Relaxed structures: CuAu(101) on TiN(110) (rock salt structure)

The metal film is strained to fit the substrate, and the learned potential PET-MAD placed it. DFT then relaxed the substrate's upper half and the film's two nearest planes, with the rest of the film rigid.

The strained film alone (24 Au and 24 Cu atoms), relaxed in r2SCAN+rVV10:
48
Lattice="0 8.4503 0 -8.9629 0 0 0 0 27.5183" pbc="T T F"
Au -6.769 1.014 15.25
Au -2.287 1.019 15.249
Au -6.778 3.828 15.244
Cu -4.557 2.412 15.33
Cu -0.07 2.417 15.3
Au -2.279 3.831 15.258
Cu -4.562 5.227 15.313
Cu -0.064 5.253 15.305
Au -6.756 6.642 15.255
Au -2.278 6.65 15.252
Cu -4.549 8.052 15.32
Cu -0.077 8.056 15.316
Au -8.633 1.014 17.544
Au -4.156 1.019 17.541
Cu -6.391 2.429 17.487
Cu -1.91 2.42 17.493
Au -4.148 3.833 17.543
Cu -6.391 5.233 17.489
Cu -1.909 5.248 17.493
Au -4.156 6.649 17.547
Au -8.63 6.65 17.542
Cu -6.39 8.059 17.49
Cu -1.91 8.058 17.492
Au -8.64 3.832 17.551
Au -6.111 1.015 19.755
Au -1.63 1.015 19.755
Cu -8.352 2.424 19.755
Cu -3.871 2.424 19.755
Au -6.111 3.832 19.755
Au -1.63 3.832 19.755
Cu -8.352 5.241 19.755
Cu -3.871 5.241 19.755
Au -6.111 6.649 19.755
Au -1.63 6.649 19.755
Cu -8.352 8.057 19.755
Cu -3.871 8.057 19.755
Au -7.875 1.015 21.971
Au -3.393 1.015 21.971
Cu -5.634 2.424 21.971
Cu -1.152 2.424 21.971
Au -7.875 3.832 21.971
Au -3.393 3.832 21.971
Cu -5.634 5.241 21.971
Cu -1.152 5.241 21.971
Au -7.875 6.649 21.971
Au -3.393 6.649 21.971
Cu -5.634 8.057 21.971
Cu -1.152 8.057 21.971

The substrate's slab alone (36 N and 36 Ti atoms), relaxed in r2SCAN+rVV10:
72
Lattice="0 8.4503 0 -8.9629 0 0 0 0 27.5183" pbc="T T F"
N -7.469 0.001 5.5
N -4.482 0.001 5.5
N -1.494 0.001 5.5
N -7.469 4.226 5.5
N -4.482 4.226 5.5
N -1.494 4.226 5.5
Ti -7.469 2.112 5.639
Ti -4.482 2.112 5.639
Ti -1.494 2.112 5.639
Ti -7.469 6.337 5.639
Ti -4.482 6.337 5.639
Ti -1.494 6.337 5.639
Ti -5.976 0 6.86
Ti -2.988 0 6.86
Ti -0.001 0 6.86
N -5.975 2.112 6.949
N -2.988 2.112 6.949
N 0 2.112 6.949
Ti -5.976 4.225 6.86
Ti -2.988 4.225 6.86
Ti -0.001 4.225 6.86
N -5.975 6.338 6.949
N -2.988 6.338 6.949
N 0 6.338 6.949
N -7.469 0 8.447
N -4.481 0 8.447
N -1.494 0 8.447
Ti -7.469 2.113 8.447
Ti -4.481 2.113 8.447
Ti -1.494 2.113 8.447
N -7.469 4.225 8.447
N -4.481 4.225 8.447
N -1.494 4.225 8.447
Ti -7.469 6.338 8.447
Ti -4.481 6.338 8.447
Ti -1.494 6.338 8.447
Ti -5.975 0 9.977
Ti -2.987 0 9.977
Ti 0 0 9.977
N -5.975 2.112 9.95
N -2.988 2.112 9.95
N 0 2.112 9.95
Ti -5.975 4.225 9.977
Ti -2.987 4.225 9.977
Ti 0 4.225 9.977
N -5.975 6.337 9.95
N -2.988 6.337 9.95
N 0 6.337 9.95
N -7.469 -0.001 11.46
N -4.482 -0.001 11.46
N -1.494 -0.001 11.46
Ti -7.469 2.112 11.546
Ti -4.482 2.112 11.546
Ti -1.494 2.112 11.546
N -7.469 4.224 11.46
N -4.482 4.224 11.46
N -1.494 4.224 11.46
Ti -7.469 6.337 11.546
Ti -4.482 6.337 11.546
Ti -1.494 6.337 11.546
Ti -5.976 -0.001 12.772
Ti -2.988 -0.001 12.772
Ti 0 -0.001 12.772
Ti -5.976 4.224 12.772
Ti -2.988 4.224 12.772
Ti 0 4.224 12.772
N -5.975 2.112 12.906
N -2.987 2.112 12.906
N 0 2.112 12.906
N -5.975 6.337 12.906
N -2.987 6.337 12.906
N 0 6.337 12.906

The strained film alone (24 Au and 24 Cu atoms), relaxed in r2SCAN+rVV10:
48
Lattice="0 8.4503 0 -8.9629 0 0 0 0 27.5183" pbc="T T F"
Au -7.045 0.973 15.11
Au -2.563 0.973 15.11
Au -7.045 3.79 15.11
Au -2.563 3.79 15.11
Au -7.045 6.607 15.11
Au -2.563 6.607 15.11
Cu -4.828 2.382 15.16
Cu -0.347 2.382 15.16
Cu -4.828 5.198 15.16
Cu -0.347 5.198 15.16
Cu -4.828 8.015 15.16
Cu -0.347 8.015 15.16
Cu -6.703 2.382 17.349
Cu -2.222 2.382 17.349
Cu -6.703 5.198 17.349
Cu -2.222 5.198 17.349
Cu -6.703 8.015 17.349
Cu -2.222 8.015 17.349
Au -8.948 0.973 17.393
Au -4.466 0.973 17.393
Au -8.948 3.79 17.393
Au -4.466 3.79 17.393
Au -8.948 6.607 17.393
Au -4.466 6.607 17.393
Au -6.487 0.975 19.607
Au -2.006 0.975 19.607
Cu -8.728 2.383 19.606
Cu -4.247 2.383 19.606
Au -6.487 3.792 19.607
Au -2.006 3.792 19.607
Cu -8.728 5.2 19.606
Cu -4.247 5.2 19.606
Au -6.487 6.608 19.607
Au -2.006 6.608 19.607
Cu -8.728 8.017 19.606
Cu -4.247 8.017 19.606
Au -8.251 0.975 21.823
Au -3.769 0.975 21.823
Cu -6.01 2.383 21.822
Cu -1.529 2.383 21.822
Au -8.251 3.792 21.823
Au -3.769 3.792 21.823
Cu -6.01 5.2 21.822
Cu -1.529 5.2 21.822
Au -8.251 6.608 21.823
Au -3.769 6.608 21.823
Cu -6.01 8.017 21.822
Cu -1.529 8.017 21.822
